Relaxed point defects in Li6Nb2O7 (P-1)

Each is one defect in a periodic cell, named by the atoms that it adds and removes. Nearby atoms may have rearranged, and its site needn't be the most stable one. Unless it was free, the lattice is the bulk crystal's, which may come from another functional.

O in place of one Nb atom (Li36Nb11O43, charge +3), loosely relaxed in r2SCAN:
90
Lattice="5.9267 -5.0995 5.6164 7.2183 -5.0143 -5.5396 2.3148 10.2467 0.1424" pbc="T T T"
O 8.37 0.107 -5.391
O 8.163 -2.632 -4.202
O 9.391 2.586 -4.106
Li 7.245 -0.514 -3.775
Li 8.384 4.421 -3.617
O 5.695 -3.85 -3.471
O 6.773 1.362 -3.495
Li 4.735 -2.222 -3.16
Li 5.762 2.973 -3.192
Li 10.975 3.047 -2.934
Li 10.509 -1.917 -2.473
Li 8.346 2.215 -2.524
Li 7.602 -2.824 -2.34
O 6.762 -1.09 -1.965
O 10.658 -6.202 -1.941
O 12.3 -0.776 -1.942
O 7.989 4.058 -1.801
Li 6.358 0.866 -1.698
Li 10.426 -4.118 -1.625
Li 11.494 0.817 -1.519
Li 7.524 5.98 -1.549
O 9.15 -2.581 -1.252
O 4.175 -2.356 -1.292
O 11.941 -2.042 -1.28
O 5.367 2.805 -1.207
O 10.521 2.82 -1.069
Li 3.2 -0.534 -0.934
Li 4.409 4.59 -0.873
Li 8.653 -0.658 -0.845
Li 12.578 -5.754 -0.698
Li 13.634 -0.518 -0.702
O 2.706 1.303 -0.718
Li 9.556 4.637 -0.692
O 3.936 6.416 -0.698
O 6.691 -3.579 -0.614
O 7.93 1.553 -0.618
O 13.053 1.58 -0.466
Nb 9.882 -6.793 -0.37
O 11.845 -4.128 -0.448
Nb 5.875 -1.688 -0.403
Nb 7.032 3.48 -0.275
Nb 2.004 3.291 -0.247
Nb 3.126 8.284 -0.188
O 5.186 0.105 -0.022
O 10.274 0.176 0.026
O 6.32 5.234 0.135
O 9.072 -5.093 0.19
O 15.413 0.106 0.211
Nb 13.163 -3.007 0.291
Nb 12.444 -8.405 0.531
Nb 8.577 -3.149 0.491
Nb 4.294 1.985 0.452
Nb 9.577 1.793 0.582
Nb 5.429 7.113 0.589
O 7.571 -1.329 0.771
O 2.401 -1.2 0.835
O 11.464 -6.512 0.88
Li 12.058 0.436 0.945
Li 6.993 0.724 0.946
O 8.661 3.79 0.907
O 3.596 3.932 0.922
Li 5.884 -4.28 1.024
O 12.834 -1.253 1.034
Li 1.934 0.629 1.046
Li 2.805 5.723 1.037
Li 11.054 -4.462 1.214
O 4.972 -2.446 1.352
O 6.183 2.556 1.364
O 11.222 2.493 1.52
O 10.013 -2.676 1.592
Li 7.842 -5.752 1.847
Li 3.984 -0.687 1.817
Li 5.212 4.499 1.798
Li 9.117 -0.736 1.903
O 7.51 -3.837 2.068
O 8.67 1.205 2.141
O 3.688 1.271 2.091
O 4.8 6.458 2.22
Li 6.677 -2.173 2.511
Li 7.866 2.99 2.597
Li 5.586 1.973 3.046
Li 9.133 -3.03 3.208
Li 4.298 -2.909 3.163
Li 10.613 2.261 3.333
O 8.637 -1.208 3.707
O 9.784 3.932 3.782
Li 7.052 -4.372 3.885
Li 8.205 0.747 4.015
O 6.057 -2.487 4.375
O 7.293 2.525 4.403

O in place of one Nb atom (Li36Nb11O43, charge -1), loosely relaxed in r2SCAN:
90
Lattice="5.9267 -5.0995 5.6164 7.2183 -5.0143 -5.5396 2.3148 10.2467 0.1424" pbc="T T T"
O 7.237 -5.024 -5.499
O 8.251 -2.522 -4.208
O 9.374 2.518 -4.152
Li 7.255 -0.56 -3.799
O 6.77 1.29 -3.566
Li 8.46 4.583 -3.549
O 5.828 -3.735 -3.383
Li 5.745 2.872 -3.109
Li 4.816 -2.124 -3.049
Li 10.096 -2.069 -2.805
Li 11.191 3.082 -2.789
Li 8.357 2.249 -2.55
Li 7.498 -2.853 -2.396
O 11.72 -1.245 -2.166
O 6.657 -1.138 -1.973
O 10.653 -6.256 -1.886
Li 6.343 0.811 -1.744
O 8.082 4.069 -1.735
Li 10.363 -4.274 -1.628
Li 11.42 0.554 -1.542
Li 7.513 5.934 -1.485
O 9.103 -2.582 -1.285
O 4.19 -2.372 -1.222
O 5.324 2.717 -1.211
O 10.469 2.841 -1.056
Li 3.247 -0.554 -0.881
O 12.196 -1.286 -0.773
Li 8.664 -0.602 -0.805
O 2.708 1.293 -0.757
O 7.859 1.355 -0.753
Li 4.572 4.593 -0.806
Li 12.568 -5.648 -0.735
O 11.975 -3.884 -0.706
Li 13.854 -0.407 -0.731
O 3.935 6.4 -0.711
O 6.705 -3.594 -0.563
O 13.054 1.338 -0.615
Li 9.637 4.64 -0.627
Nb 5.901 -1.711 -0.332
Nb 2 3.295 -0.273
Nb 10.004 -6.997 -0.21
Nb 7.185 3.333 -0.229
Nb 3.181 8.328 -0.153
O 5.152 0.065 0.029
O 9.18 -5.036 0.149
O 10.13 0.174 0.077
O 1.173 5.17 0.075
O 6.312 5.22 0.159
Nb 13.246 -2.907 0.334
Nb 4.295 1.987 0.401
Nb 9.437 1.973 0.449
Nb 12.285 -8.255 0.493
Nb 8.625 -3.219 0.468
Li 11.857 -0.002 0.623
Nb 5.436 7.059 0.586
O 7.554 -1.319 0.791
O 11.589 -6.297 0.94
O 2.424 -1.206 0.889
Li 1.793 0.64 0.945
O 3.606 3.937 0.868
Li 5.887 -4.355 1.039
Li 11.098 -4.425 1.025
Li 7.005 0.698 0.995
Li 2.832 5.728 0.969
O 8.67 3.983 1.079
O 4.982 -2.488 1.396
O 12.899 -1.317 1.37
O 6.168 2.509 1.403
O 11.286 2.626 1.548
O 10.066 -2.675 1.556
Li 9.184 -0.611 1.774
Li 5.22 4.464 1.778
Li 7.919 -5.767 1.879
Li 3.949 -0.682 1.878
O 7.574 -3.816 2.095
O 3.641 1.258 2.066
O 8.695 1.304 2.15
O 4.776 6.402 2.225
Li 6.768 -2.151 2.537
Li 7.808 2.937 2.574
Li 5.239 2.091 3.13
Li 9.156 -2.992 3.173
Li 4.287 -2.897 3.167
Li 10.411 2.179 3.195
O 8.578 -1.212 3.626
O 9.878 3.942 3.829
Li 7.058 -4.376 3.918
Li 8.215 0.756 3.976
O 6.05 -2.456 4.363
O 7.33 2.636 4.399

O in place of one Nb atom (Li36Nb11O43, charge -3), loosely relaxed in r2SCAN:
90
Lattice="5.9267 -5.0995 5.6164 7.2183 -5.0143 -5.5396 2.3148 10.2467 0.1424" pbc="T T T"
O 8.415 0.143 -5.259
O 8.167 -2.592 -4.249
O 9.314 2.553 -4.152
Li 7.182 -0.637 -3.757
Li 8.484 4.581 -3.602
O 5.714 -3.779 -3.488
O 6.622 1.204 -3.507
Li 5.544 2.75 -3.053
Li 4.95 -2.07 -3.002
Li 11.314 3.173 -2.821
Li 10.548 -1.914 -2.49
Li 7.581 -2.855 -2.427
Li 8.808 2.37 -2.307
O 12.149 -1.064 -2.161
O 6.624 -1.204 -1.996
O 10.677 -6.243 -1.942
O 8.07 4.044 -1.772
Li 6.305 0.735 -1.656
Li 10.377 -4.211 -1.589
Li 11.49 0.54 -1.593
Li 7.482 5.908 -1.56
O 9.141 -2.492 -1.302
O 4.135 -2.413 -1.282
O 5.305 2.732 -1.181
Li 13.556 -0.576 -1.053
O 10.427 2.882 -1.133
Li 12.495 -5.685 -0.785
Li 3.372 -0.544 -0.845
Li 8.719 -0.546 -0.788
O 7.901 1.337 -0.801
Li 4.545 4.559 -0.804
O 12.088 -3.875 -0.708
O 6.674 -3.803 -0.708
O 2.692 1.281 -0.745
O 12.994 1.354 -0.669
O 3.9 6.387 -0.738
Li 9.661 4.658 -0.631
Nb 9.971 -6.932 -0.254
Nb 6.044 -1.849 -0.288
Nb 7.17 3.311 -0.257
Nb 3.148 8.339 -0.264
Nb 2.01 3.255 -0.204
O 5.144 0.072 0.037
O 10.236 0.229 -0.013
O 9.16 -5.035 0.144
O 6.291 5.199 0.137
O 12.425 -1.376 0.195
O 15.399 0.087 0.18
Nb 12.226 -8.267 0.41
Nb 8.385 -3.085 0.396
Nb 4.299 1.946 0.446
Nb 9.439 1.961 0.453
Nb 5.437 7.095 0.477
Nb 13.362 -3.142 0.551
O 2.378 -1.186 0.849
Li 11.924 0.372 0.79
O 11.563 -6.291 0.901
O 7.599 -1.142 0.891
Li 1.73 0.619 0.886
Li 6.935 0.642 0.913
O 3.625 3.938 0.85
Li 5.834 -4.425 0.989
Li 10.887 -4.336 0.971
Li 2.953 5.746 1.039
O 8.67 3.955 1.059
O 4.967 -2.522 1.354
O 6.228 2.414 1.358
O 11.304 2.535 1.474
O 9.96 -2.689 1.604
O 12.752 -1.282 1.669
Li 5.21 4.532 1.741
Li 7.928 -5.685 1.799
Li 9.233 -0.73 1.794
Li 3.978 -0.647 1.799
O 7.444 -3.8 2.083
O 3.623 1.302 2.111
O 4.699 6.483 2.13
O 8.796 1.301 2.156
Li 7.813 2.915 2.542
Li 6.742 -2.103 2.574
Li 9.002 -3.023 3.124
Li 4.201 -2.946 3.094
Li 10.51 2.195 3.177
Li 5.541 2.266 3.288
O 8.496 -1.198 3.681
O 9.868 3.947 3.768
Li 7.009 -4.371 3.894
Li 8.245 0.755 3.927
O 6.02 -2.453 4.342
O 7.314 2.522 4.38

O in place of one Nb atom (Li36Nb11O43, charge -7), loosely relaxed in r2SCAN:
90
Lattice="5.9267 -5.0995 5.6164 7.2183 -5.0143 -5.5396 2.3148 10.2467 0.1424" pbc="T T T"
O 8.455 0.037 -5.196
O 8.196 -2.703 -4.241
O 9.427 2.389 -3.933
Li 7.154 -0.498 -3.726
Li 8.376 4.518 -3.704
O 5.714 -3.804 -3.511
O 6.759 1.354 -3.465
Li 5.772 3.216 -3.235
Li 4.95 -2.099 -2.99
Li 10.988 2.946 -2.963
Li 10.582 -1.925 -2.455
Li 8.271 2.109 -2.5
Li 7.55 -2.86 -2.412
O 12.165 -1.078 -2.093
O 6.588 -1.181 -1.99
O 10.83 -6.222 -1.911
O 7.917 3.914 -1.899
Li 6.928 5.652 -1.929
Li 6.234 0.795 -1.694
Li 11.544 0.552 -1.615
Li 10.462 -4.228 -1.536
O 4.122 -2.4 -1.286
O 9.129 -2.425 -1.305
O 5.252 2.592 -1.206
Li 4.64 4.586 -1.19
O 10.475 3.008 -1.141
Li 3.204 -0.658 -0.92
Li 13.461 -0.589 -0.89
O 6.711 -3.796 -0.765
Li 8.714 -0.547 -0.76
O 2.72 1.231 -0.774
O 7.858 1.283 -0.778
Li 12.544 -5.647 -0.743
O 12.145 -3.831 -0.698
O 13.01 1.374 -0.685
Li 9.58 4.679 -0.747
O 3.784 6.29 -0.674
Nb 10.027 -6.885 -0.27
Nb 6.043 -1.876 -0.262
Nb 7.128 3.288 -0.267
O 10.288 0.281 -0.166
Nb 2.035 3.203 -0.161
Nb 3.078 8.194 -0.227
O 9.275 -4.962 0.083
O 5.15 0.023 0.123
O 6.276 5.147 0.137
Nb 9.461 2.005 0.334
Nb 12.237 -8.286 0.396
Nb 8.42 -3.079 0.416
Nb 13.625 -3.058 0.433
Nb 5.361 7.089 0.429
Nb 4.292 1.89 0.481
O 12.961 -1.32 0.81
Li 1.677 0.52 0.815
O 11.612 -6.294 0.928
Li 5.791 -4.424 0.866
O 2.384 -1.207 0.857
O 7.625 -1.143 0.908
O 3.618 3.858 0.949
O 8.678 3.992 0.942
Li 11.089 -4.119 0.966
Li 11.818 0.259 1.03
Li 7.023 0.657 0.952
Li 3.003 5.656 1.088
O 4.967 -2.567 1.327
O 6.189 2.411 1.321
O 11.269 2.681 1.425
O 10.027 -2.625 1.559
Li 7.955 -5.755 1.787
Li 3.969 -0.694 1.789
Li 5.23 4.498 1.774
Li 9.59 -0.622 1.872
O 7.453 -3.829 2.016
O 8.776 1.345 2.017
O 3.62 1.255 2.155
O 4.803 6.429 2.179
Li 6.943 -2.096 2.648
Li 8.197 3.083 2.638
O 11.242 -0.023 2.778
Li 4.095 -2.987 3.012
Li 10.59 1.732 3.011
Li 9.464 -2.857 3.277
Li 5.616 2.275 3.277
O 8.483 -1.23 3.699
O 9.754 3.924 3.682
Li 7.055 -4.437 3.829
Li 8.287 0.714 3.787
O 7.307 2.422 4.151
O 6.08 -2.46 4.364
O 8.183 5.087 5.722
